Relaxed point defects in Sr3Sn5 (Cmcm)

Each is one defect in a periodic cell, named by the atoms that it adds and removes. Nearby atoms may have rearranged, and its site needn't be the most stable one. Unless it was free, the lattice is the bulk crystal's, which may come from another functional.

One Sr vacancy (Sn30Sr17), relaxed in r2SCAN:
47
Lattice="10.7422 0 0 0 0 10.9218 -26.8555 -13.0014 0" pbc="T T T"
Sr -7.555 -4.276 0.003
Sr -3.191 -4.314 0.003
Sr 8.587 0 0
Sn -16.065 -10.407 0.609
Sn -10.752 -5.993 0.605
Sn 5.386 -1.564 0.613
Sn -16.023 -12.631 2.654
Sr -21.479 -11.7 2.734
Sn -18.202 -10.492 2.731
Sn -10.742 -8.272 2.711
Sr -5.378 -7.376 2.723
Sn -2.142 -6.168 2.732
Sn -8.618 -6.149 2.728
Sn -5.384 -3.926 2.737
Sr 0.015 -3.049 2.714
Sn -3.224 -1.848 2.726
Sn 3.254 -1.72 2.651
Sn -13.99 -10.485 2.786
Sn 5.36 -1.642 4.838
Sn -16.103 -10.292 4.871
Sn -10.751 -5.937 4.864
Sr -7.536 -4.345 5.445
Sr -12.907 -8.656 5.477
Sr -8.568 -8.656 5.454
Sr -3.197 -4.346 5.468
Sr 2.179 0 5.461
Sr 8.584 0 5.461
Sn -21.495 -11.359 6.084
Sn -5.38 -7.065 6.057
Sn 0.01 -2.709 6.051
Sn 2.123 -2.517 8.136
Sn -19.337 -11.153 8.196
Sr -16.098 -9.953 8.207
Sn -10.755 -9.076 8.185
Sn -13.989 -6.853 8.194
Sn -7.513 -6.833 8.189
Sr -10.75 -5.625 8.199
Sn -5.371 -4.729 8.211
Sn -2.088 -2.51 8.191
Sr 5.376 -1.302 8.187
Sn -12.859 -11.281 8.27
Sn 0.09 -0.371 8.268
Sn -21.47 -11.437 10.309
Sn -5.381 -7.009 10.317
Sn 0.049 -2.594 10.312
Sr -12.926 -8.726 10.918
Sr -8.562 -8.687 10.919

One Sn vacancy (Sn29Sr18), relaxed in r2SCAN:
47
Lattice="10.7422 0 0 0 0 10.9218 -26.8555 -13.0014 0" pbc="T T T"
Sr -12.928 -8.696 0.062
Sr -8.557 -8.696 0.062
Sn -16.113 -10.357 0.62
Sn -10.742 -5.96 0.593
Sn 5.371 -1.608 0.599
Sr -21.484 -11.694 2.73
Sn -18.15 -10.591 2.73
Sn -14.077 -10.591 2.73
Sn -10.742 -8.287 2.73
Sr -5.371 -7.423 2.73
Sn -8.611 -6.142 2.73
Sn -2.131 -6.142 2.73
Sn -5.371 -3.918 2.73
Sr 0 -3.102 2.73
Sn -3.234 -1.769 2.73
Sn 3.234 -1.769 2.73
Sn -16.113 -10.357 4.841
Sn -10.742 -5.96 4.868
Sn 5.371 -1.608 4.862
Sr -12.928 -8.696 5.399
Sr -8.557 -8.696 5.399
Sr -24.666 -12.999 5.488
Sr -18.303 -12.999 5.488
Sr -7.532 -4.349 5.468
Sr -3.211 -4.349 5.468
Sn -5.371 -7.108 6.045
Sn 0 -2.699 6.033
Sn -21.484 -11.383 6.055
Sn -19.376 -11.168 8.191
Sn -12.851 -11.168 8.191
Sr -16.113 -9.995 8.191
Sn -10.742 -9.038 8.191
Sn -14.005 -6.895 8.191
Sn -7.479 -6.895 8.191
Sr -10.742 -5.614 8.191
Sn -5.371 -4.755 8.191
Sn -2.128 -2.507 8.191
Sn 2.128 -2.507 8.191
Sr 5.371 -1.316 8.191
Sn 0 -0.408 8.191
Sn -21.484 -11.383 10.327
Sn -5.371 -7.108 10.338
Sn 0 -2.699 10.35
Sr -24.666 -12.999 10.895
Sr -18.303 -12.999 10.895
Sr -7.532 -4.349 10.915
Sr -3.211 -4.349 10.915
